Relaxed structures: W3Rh5

One point defect at a time was put into W3Rh5: Rh vacancy (site 2 of 3); Rh vacancy (site 3 of 3); W vacancy (site 2 of 3). The perfect cell has 32 atoms. Its lattice was held, and the atoms relaxed.

W3Rh5 (Amm2), relaxed in r2SCAN+SOC:
{"group": "Amm2", "cell": {"a": 4.389, "b": 5.468, "c": 9.568}, "sites": [["Rh", "2b", 0.5, 0, 0.1632], ["Rh", "4d", 0, 0.2487, 0.2436], ["Rh", "4e", 0.5, 0.2478, 0.9133], ["W", "2a", 0, 0, 0], ["W", "2a", 0, 0, 0.4931], ["W", "2b", 0.5, 0, 0.6669]]}

A neutral Rh vacancy (site 2 of 3) in W3Rh5 (Amm2), 32-atom cell, relaxed in r2SCAN:
31
Lattice="-4.3899 5.4661 0 4.3899 5.4661 0 0 0 -9.5665" pbc="T T T"
W 0 5.474 -9.558
W 0 10.931 -9.554
W 0 2.728 -9.491
W 0 8.218 -9.457
Rh -2.218 4.123 -8.713
Rh 2.218 4.123 -8.713
Rh -2.194 6.836 -8.737
Rh 2.194 6.836 -8.737
Rh 0 1.32 -7.097
Rh 0 4.06 -7.13
Rh 0 6.77 -7.109
W -2.223 5.442 -6.396
W 2.223 5.442 -6.396
Rh -2.135 8.271 -6.353
Rh 2.135 8.271 -6.353
W 0 2.73 -4.807
W 0 8.211 -4.834
W 0 5.472 -4.727
W 0 10.923 -4.719
Rh -2.187 4.084 -3.954
Rh 2.187 4.084 -3.954
Rh -2.194 6.843 -3.961
Rh 2.194 6.843 -3.961
Rh 0 1.35 -2.326
Rh 0 4.101 -2.329
Rh 0 6.842 -2.325
Rh 0 9.576 -2.318
Rh -2.187 5.465 -1.558
Rh 2.187 5.465 -1.558
W -2.189 8.192 -1.6
W 2.189 8.192 -1.6

A neutral Rh vacancy (site 2 of 3) in W3Rh5 (Amm2), 32-atom cell, relaxed in PBEsol:
31
Lattice="-4.3741 5.4458 0 4.3741 5.4458 0 0 0 -9.5138" pbc="T T T"
W 0 5.453 -9.503
W 0 10.889 -9.492
W 0 2.718 -9.437
W 0 8.188 -9.4
Rh -2.204 4.102 -8.669
Rh 2.204 4.102 -8.669
Rh -2.185 6.811 -8.69
Rh 2.185 6.811 -8.69
Rh 0 1.316 -7.062
Rh 0 4.05 -7.088
Rh 0 6.748 -7.069
W -2.214 5.424 -6.362
W 2.214 5.424 -6.362
Rh -2.134 8.233 -6.32
Rh 2.134 8.233 -6.32
W 0 2.72 -4.773
W 0 8.183 -4.8
W 0 5.453 -4.698
W 0 10.885 -4.691
Rh -2.181 4.073 -3.936
Rh 2.181 4.073 -3.936
Rh -2.185 6.816 -3.94
Rh 2.185 6.816 -3.94
Rh 0 1.346 -2.313
Rh 0 4.082 -2.318
Rh 0 6.82 -2.314
Rh 0 9.538 -2.306
Rh -2.18 5.445 -1.552
Rh 2.18 5.445 -1.552
W -2.181 8.162 -1.591
W 2.181 8.162 -1.591

A neutral Rh vacancy (site 3 of 3) in W3Rh5 (Amm2), 32-atom cell, relaxed in r2SCAN:
31
Lattice="-4.3899 5.4661 0 4.3899 5.4661 0 0 0 -9.5665" pbc="T T T"
W 0.001 5.456 -9.561
W -0.001 10.922 -9.561
W -0.002 2.732 -9.513
W 0.002 8.199 -9.513
Rh 2.195 6.834 -8.76
Rh -2.195 4.114 -8.746
Rh 2.195 4.112 -8.729
Rh -2.195 6.817 -8.732
Rh -0.014 1.376 -7.104
Rh 0 4.083 -7.107
Rh 0.014 6.842 -7.104
Rh 0 9.549 -7.107
W -2.195 5.459 -6.375
W 2.195 5.471 -6.37
Rh -2.195 2.763 -6.304
Rh -2.195 8.187 -6.319
W -0.033 2.733 -4.751
W 0.033 8.199 -4.751
W -4.37 5.46 -4.694
W -0.02 5.46 -4.694
Rh 2.195 4.06 -3.964
Rh -2.195 6.797 -3.957
Rh 2.195 6.804 -3.954
Rh -0.014 4.11 -2.383
Rh 0.014 9.576 -2.383
Rh 0.013 1.376 -2.331
Rh -0.013 6.842 -2.331
W -2.195 2.788 -1.661
W 2.195 2.764 -1.603
Rh -2.195 5.465 -1.569
Rh 2.195 5.473 -1.554

A neutral Rh vacancy (site 3 of 3) in W3Rh5 (Amm2), 32-atom cell, relaxed in PBEsol:
31
Lattice="-4.3741 5.4458 0 4.3741 5.4458 0 0 0 -9.5138" pbc="T T T"
W -0.002 2.722 -9.456
W 0.001 5.437 -9.505
W 0.002 8.168 -9.456
W -0.001 10.883 -9.505
Rh -2.187 4.096 -8.7
Rh 2.187 4.093 -8.684
Rh -2.187 6.794 -8.686
Rh 2.187 6.812 -8.711
Rh -0.012 1.368 -7.066
Rh 0 4.071 -7.068
Rh 0.012 6.813 -7.066
Rh 0 9.517 -7.068
Rh -2.187 2.747 -6.277
W -2.187 5.436 -6.337
W 2.187 5.45 -6.336
Rh -2.187 8.156 -6.287
W -0.033 2.726 -4.722
W -4.355 5.441 -4.665
W -0.019 5.441 -4.665
W 0.033 8.172 -4.722
Rh 2.187 4.05 -3.944
Rh -2.187 6.772 -3.938
Rh 2.187 6.775 -3.935
Rh -0.009 4.093 -2.364
Rh 0.009 9.538 -2.364
Rh 0.012 1.373 -2.321
Rh -0.012 6.818 -2.321
W -2.187 2.775 -1.653
W 2.187 2.749 -1.592
Rh -2.187 5.446 -1.565
Rh 2.187 5.455 -1.55

A neutral W vacancy (site 2 of 3) in W3Rh5 (Amm2), 32-atom cell, relaxed in r2SCAN:
{"group": "Cmm2", "cell": {"a": 8.78, "b": 10.932, "c": 9.567}, "sites": [["Rh", "4c", 0.25, 0.25, 0.6621], ["Rh", "4d", 0.2465, 0, 0.1649], ["Rh", "4e", 0, 0.1237, 0.2466], ["Rh", "4e", 0, 0.1261, 0.741], ["Rh", "4e", 0, 0.3757, 0.7437], ["Rh", "4e", 0, 0.3765, 0.244], ["Rh", "8f", 0.2469, 0.1248, 0.4166], ["Rh", "8f", 0.25, 0.1232, 0.9136], ["W", "2a", 0, 0, 0.9988], ["W", "2b", 0, 0.5, 0.0012], ["W", "2b", 0, 0.5, 0.4959], ["W", "4c", 0.25, 0.25, 0.1679], ["W", "4d", 0.2496, 0.5, 0.6593], ["W", "4e", 0, 0.248, 0.9935], ["W", "4e", 0, 0.2488, 0.4963]]}

A neutral W vacancy (site 2 of 3) in W3Rh5 (Amm2), 32-atom cell, relaxed in PBEsol:
{"group": "Cmm2", "cell": {"a": 8.748, "b": 10.892, "c": 9.514}, "sites": [["Rh", "4c", 0.25, 0.25, 0.6624], ["Rh", "4d", 0.2466, 0, 0.1651], ["Rh", "4e", 0, 0.1235, 0.2466], ["Rh", "4e", 0, 0.1259, 0.7415], ["Rh", "4e", 0, 0.3759, 0.7435], ["Rh", "4e", 0, 0.3763, 0.2441], ["Rh", "8f", 0.2473, 0.1246, 0.4164], ["Rh", "8f", 0.2499, 0.3765, 0.9137], ["W", "2a", 0, 0, 0.9984], ["W", "2b", 0, 0.5, 0.0006], ["W", "2b", 0, 0.5, 0.4954], ["W", "4c", 0.25, 0.25, 0.1683], ["W", "4d", 0.2491, 0, 0.6594], ["W", "4e", 0, 0.2482, 0.9931], ["W", "4e", 0, 0.2485, 0.4962]]}

A neutral W vacancy (site 2 of 3) in W3Rh5 (Amm2), 32-atom cell, relaxed in r2SCAN+SOC:
{"group": "Cmm2", "cell": {"a": 8.777, "b": 10.935, "c": 9.568}, "sites": [["Rh", "4c", 0.25, 0.25, 0.6619], ["Rh", "4d", 0.2465, 0, 0.1648], ["Rh", "4e", 0, 0.1237, 0.2464], ["Rh", "4e", 0, 0.1261, 0.741], ["Rh", "4e", 0, 0.3756, 0.7437], ["Rh", "4e", 0, 0.3765, 0.2437], ["Rh", "8f", 0.247, 0.1249, 0.4165], ["Rh", "8f", 0.25, 0.3768, 0.9138], ["W", "2a", 0, 0, 0.9987], ["W", "2b", 0, 0.5, 0.0012], ["W", "2b", 0, 0.5, 0.4958], ["W", "4c", 0.25, 0.25, 0.1684], ["W", "4d", 0.2496, 0.5, 0.6597], ["W", "4e", 0, 0.248, 0.9933], ["W", "4e", 0, 0.2488, 0.4964]]}
